Relaxed crystal structures

Co5Ga2As2 (R-3m), relaxed in r2SCAN:
{"group": "R-3m", "cell": {"a": 3.972, "c": 28.849}, "sites": [["Co", "3a", 0, 0, 0], ["Co", "6c", 0, 0, 0.0855], ["Co", "6c", 0, 0, 0.3045], ["Ga", "6c", 0, 0, 0.3906], ["As", "6c", 0, 0, 0.2184]]}

Co5Ga2Ge2 (R-3m), relaxed in r2SCAN:
{"group": "R-3m", "cell": {"a": 4.006, "c": 24.341}, "sites": [["Co", "3a", 0, 0, 0], ["Co", "6c", 0, 0, 0.1005], ["Co", "6c", 0, 0, 0.2977], ["Ga", "6c", 0, 0, 0.3993], ["Ge", "6c", 0, 0, 0.1973]]}

Co3Ga2Ge (Pmma), relaxed in r2SCAN:
{"group": "Pmma", "cell": {"a": 4.044, "b": 2.875, "c": 12.151}, "sites": [["Co", "2e", 0.25, 0, 0.0787], ["Co", "2e", 0.25, 0, 0.4189], ["Co", "2e", 0.25, 0, 0.7521], ["Ga", "2f", 0.25, 0.5, 0.2535], ["Ga", "2f", 0.25, 0.5, 0.5838], ["Ge", "2f", 0.25, 0.5, 0.9128]]}

Co5Au2Ga2 (I4/mmm), relaxed in r2SCAN:
{"group": "I4/mmm", "cell": {"a": 2.839, "c": 29.267}, "sites": [["Co", "2a", 0, 0, 0], ["Co", "4e", 0, 0, 0.4539], ["Co", "4e", 0, 0, 0.3496], ["Ga", "4e", 0, 0, 0.0971], ["Au", "4e", 0, 0, 0.2126]]}

Co5GaSb2 (P63mc), relaxed in r2SCAN:
{"group": "P6_3mc", "cell": {"a": 4.062, "c": 16.686}, "sites": [["Co", "2a", 0, 0, 0], ["Co", "2a", 0, 0, 0.1492], ["Co", "2b", "1/3", "2/3", 0.0559], ["Co", "2b", "1/3", "2/3", 0.4631], ["Co", "2b", "1/3", "2/3", 0.745], ["Ga", "2b", "1/3", "2/3", 0.602], ["Sb", "2b", "1/3", "2/3", 0.2259], ["Sb", "2b", "1/3", "2/3", 0.8942]]}

Co3AuGa2 (Pmma), relaxed in r2SCAN:
{"group": "Pmma", "cell": {"a": 4.192, "b": 4.16, "c": 9.062}, "sites": [["Co", "2e", 0.25, 0, 0.1016], ["Au", "2f", 0.25, 0.5, 0.8999], ["Ga", "2f", 0.25, 0.5, 0.2768], ["Ga", "2e", 0.25, 0, 0.7237], ["Co", "2e", 0.25, 0, 0.4274], ["Co", "2f", 0.25, 0.5, 0.5699]]}
